Relaxed point defects in Zn3Se2S (Cc)

Each is one defect in a periodic cell, named by the atoms that it adds and removes. Nearby atoms may have rearranged, and its site needn't be the most stable one. Unless it was free, the lattice is the bulk crystal's, which may come from another functional.

Li in place of one Zn atom (LiS8Se16Zn23, charge +1), relaxed in r2SCAN+rVV10:
48
Lattice="-5.6577 5.8865 6.4072 -5.6577 -5.8865 6.4072 7.9334 5.8865 6.4034" pbc="T T T"
Li -1.277 2.377 3.007
Zn -1.245 -1.001 3.199
S -2.324 0.767 4.154
Se 0.674 3.445 4.175
Zn -2.282 0.866 6.443
Zn -2.264 -2.821 6.494
Zn -5.545 -0.995 6.504
Zn -5.672 3.025 6.523
Zn -2.028 4.869 6.531
Zn 4.617 4.919 6.501
Zn 1.056 3.133 6.609
Se -3.342 2.937 7.215
Se 3.391 2.94 7.226
S -3.378 -0.975 7.34
Se 0.03 1.029 7.255
S 6.81 4.909 7.264
S 0.08 5.055 7.424
Zn -3.109 6.509 9.464
Zn -3.38 2.983 9.637
Zn -3.41 -0.758 9.653
Zn -6.576 0.977 9.709
Zn 0.045 1.002 9.686
Zn 3.37 2.852 9.664
Zn 0.036 5.015 9.74
Zn 3.511 6.804 9.689
Zn -0.012 8.78 9.674
S 2.287 0.924 10.424
Se -1.104 3.001 10.435
Se -7.153 -1.303 10.542
Se -1.134 -0.993 10.476
S -4.419 1.13 10.505
Se -7.916 2.84 10.468
Se 2.313 4.874 10.486
Se -4.574 4.953 10.453
S -1.129 6.907 10.502
Se 2.312 8.805 10.477
Zn 2.223 0.877 12.772
Zn -4.485 0.982 12.844
Zn -1.071 2.987 12.855
Zn -4.423 4.96 12.878
Zn -1.126 6.841 12.862
Se -9.008 0.958 13.542
Se 1.215 2.899 13.542
S -2.198 4.912 13.61
Se -2.203 1.012 13.675
Se -5.616 2.978 13.659
Se 1.176 6.865 13.679
Zn -2.717 4.917 15.802

Li in place of one Zn atom (LiS16Se32Zn47, charge -1), relaxed in r2SCAN+rVV10:
96
Lattice="4.5199 0 -12.8125 -13.5911 0 0.0039 -6.7956 11.773 0.0019" pbc="T T T"
Zn -2.264 0.909 -12.804
Zn -12.472 6.81 -12.8
Zn -5.676 6.782 -12.802
Zn -5.689 2.987 -12.697
Zn 1.158 3.042 -12.704
Zn -9.003 4.868 -12.693
Zn -2.173 4.897 -12.724
Zn -9.077 8.909 -12.724
Zn -2.307 8.929 -12.7
Zn -12.375 10.838 -12.691
Zn -5.546 10.778 -12.7
Se 0.025 0.991 -11.966
Se -10.163 2.904 -11.957
Se -3.364 2.918 -11.96
S 0.017 4.942 -11.952
Se -10.176 6.884 -11.959
Se -3.38 6.857 -11.961
Se -13.569 8.815 -11.957
Se -6.78 8.791 -11.957
Se -6.788 0.992 -11.947
S -6.778 4.922 -11.948
S -10.159 10.813 -11.946
S -3.396 10.781 -11.927
Zn -6.689 0.983 -9.555
Zn -10.218 2.871 -9.566
Zn -6.816 4.956 -9.61
Zn -0.004 4.983 -9.613
Zn -3.416 10.845 -9.636
Zn -10.199 10.866 -9.607
Zn 0.101 0.983 -9.537
Zn -3.414 2.859 -9.532
Zn -10.102 6.873 -9.53
Zn -3.307 6.864 -9.531
Zn -6.809 8.74 -9.531
Zn -13.614 8.762 -9.53
S 2.295 0.955 -8.752
Se -1.106 2.969 -8.762
Se -11.306 4.912 -8.75
Se -4.515 4.895 -8.753
Se -11.303 8.855 -8.75
Se -7.905 10.783 -8.76
S -4.499 0.956 -8.738
Se -7.911 2.957 -8.748
S -7.904 6.837 -8.743
S -1.108 6.847 -8.745
Se -4.509 8.832 -8.745
Se -14.708 10.79 -8.748
Zn -11.332 0.912 -6.414
Zn -4.534 0.91 -6.404
Zn -14.725 6.8 -6.398
Zn -7.931 6.799 -6.4
Zn -7.948 3.026 -6.329
Zn -1.142 3.025 -6.332
Zn -11.232 4.909 -6.326
Zn -4.438 4.895 -6.319
Zn -11.337 8.919 -6.32
Zn -4.542 8.897 -6.326
Zn -14.635 10.79 -6.324
Zn -7.83 10.791 -6.326
Se -2.246 0.988 -5.568
Se -12.424 2.93 -5.567
S -5.628 10.805 -5.563
Se -9.039 0.988 -5.541
Se -5.643 2.914 -5.545
S -9.036 4.935 -5.539
S -2.238 4.93 -5.546
Se -12.431 6.882 -5.543
Se -5.638 6.865 -5.542
Se -15.829 8.803 -5.538
Se -9.032 8.807 -5.543
S -12.437 10.821 -5.536
Zn -9.07 4.967 -3.192
Zn -2.259 4.967 -3.194
Zn -12.448 10.867 -3.19
Zn -5.676 10.889 -3.216
Zn -8.98 0.984 -3.1
Zn -2.129 0.985 -3.124
Zn -12.481 2.843 -3.128
Zn -5.661 2.858 -3.109
Zn -12.367 6.865 -3.1
Zn -5.572 6.876 -3.099
Zn -15.87 8.757 -3.1
Zn -9.061 8.757 -3.1
S 0.041 0.96 -2.402
S -6.772 0.956 -2.339
Se -10.169 2.973 -2.336
Se -3.363 2.964 -2.342
Se -13.56 4.898 -2.336
Se -6.769 4.894 -2.348
S -10.162 6.845 -2.337
S -3.366 6.839 -2.34
Se -13.558 8.859 -2.345
Se -6.756 8.857 -2.336
Se -16.969 10.781 -2.333
Se -10.163 10.792 -2.339
Li -13.603 0.87 -0.039
